Relaxed crystal structures

SbO2F (C2/c), relaxed in HSE06:
{"group": "I2/a", "cell": {"a": 7.915, "b": 4.963, "c": 5.238, "beta": 93.44}, "sites": [["Sb", "4a", 0, 0, 0], ["F", "4e", 0.25, 0.1198, 0], ["O", "8f", 0.0559, 0.6837, 0.8141]]}

SbO2F (P21/c), relaxed in HSE06:
{"group": "P2_1/c", "cell": {"a": 8.263, "b": 4.755, "c": 5.483, "beta": 95.3}, "sites": [["Sb", "4e", 0.1667, 0.0143, 0.1769], ["O", "4e", 0.0647, 0.6838, 0.3669], ["O", "4e", 0.2341, 0.1858, 0.4789], ["F", "4e", 0.3561, 0.6913, 0.6703]]}

KInO2 (Pna21), relaxed in HSE06:
{"group": "Pna2_1", "cell": {"a": 6.143, "b": 8.309, "c": 5.933}, "sites": [["K", "4a", 0.4428, 0.1226, 0.49], ["In", "4a", 0.0561, 0.1261, 0.0078], ["O", "4a", 0.0317, 0.0819, 0.3483], ["O", "4a", 0.3789, 0.1707, 0.9375]]}

CsInO2 (I-42d), relaxed in HSE06:
{"group": "I-42d", "cell": {"a": 6.282, "c": 8.599}, "sites": [["In", "4a", 0, 0, 0], ["Cs", "4b", 0, 0, 0.5], ["O", "8d", 0.1234, 0.25, 0.125]]}

RbInO2 (Pna21), relaxed in r2SCAN:
{"group": "Pna2_1", "cell": {"a": 5.911, "b": 8.984, "c": 5.879}, "sites": [["Rb", "4a", 0.487, 0.1244, 0.49], ["In", "4a", 0.0409, 0.1249, 0.0133], ["O", "4a", 0.0152, 0.0754, 0.3567], ["O", "4a", 0.3765, 0.1784, 0.9536]]}

RbInO2 (Pbca), relaxed in r2SCAN:
{"group": "Pbca", "cell": {"a": 6.048, "b": 12.099, "c": 17.015}, "sites": [["Rb", "8c", 0.7573, 0.014, 0.0601], ["Rb", "8c", 0.7961, 0.2687, 0.1834], ["In", "8c", 0.2703, 0.0091, 0.1892], ["In", "8c", 0.2853, 0.2623, 0.0652], ["O", "8c", 0.5651, 0.3156, 0.008], ["O", "8c", 0.1294, 0.4058, 0.0998], ["O", "8c", 0.4424, 0.9735, 0.2908], ["O", "8c", 0.3611, 0.1687, 0.1621]]}

RbInO2 (Pbca), relaxed in HSE06:
{"group": "Pbca", "cell": {"a": 6.072, "b": 12.163, "c": 17.06}, "sites": [["Rb", "8c", 0.7601, 0.0098, 0.0594], ["Rb", "8c", 0.7845, 0.269, 0.1842], ["In", "8c", 0.2715, 0.0105, 0.1894], ["In", "8c", 0.2745, 0.2632, 0.0651], ["O", "8c", 0.5506, 0.3138, 0.0059], ["O", "8c", 0.1271, 0.4064, 0.1017], ["O", "8c", 0.445, 0.9775, 0.2903], ["O", "8c", 0.3531, 0.1694, 0.1607]]}
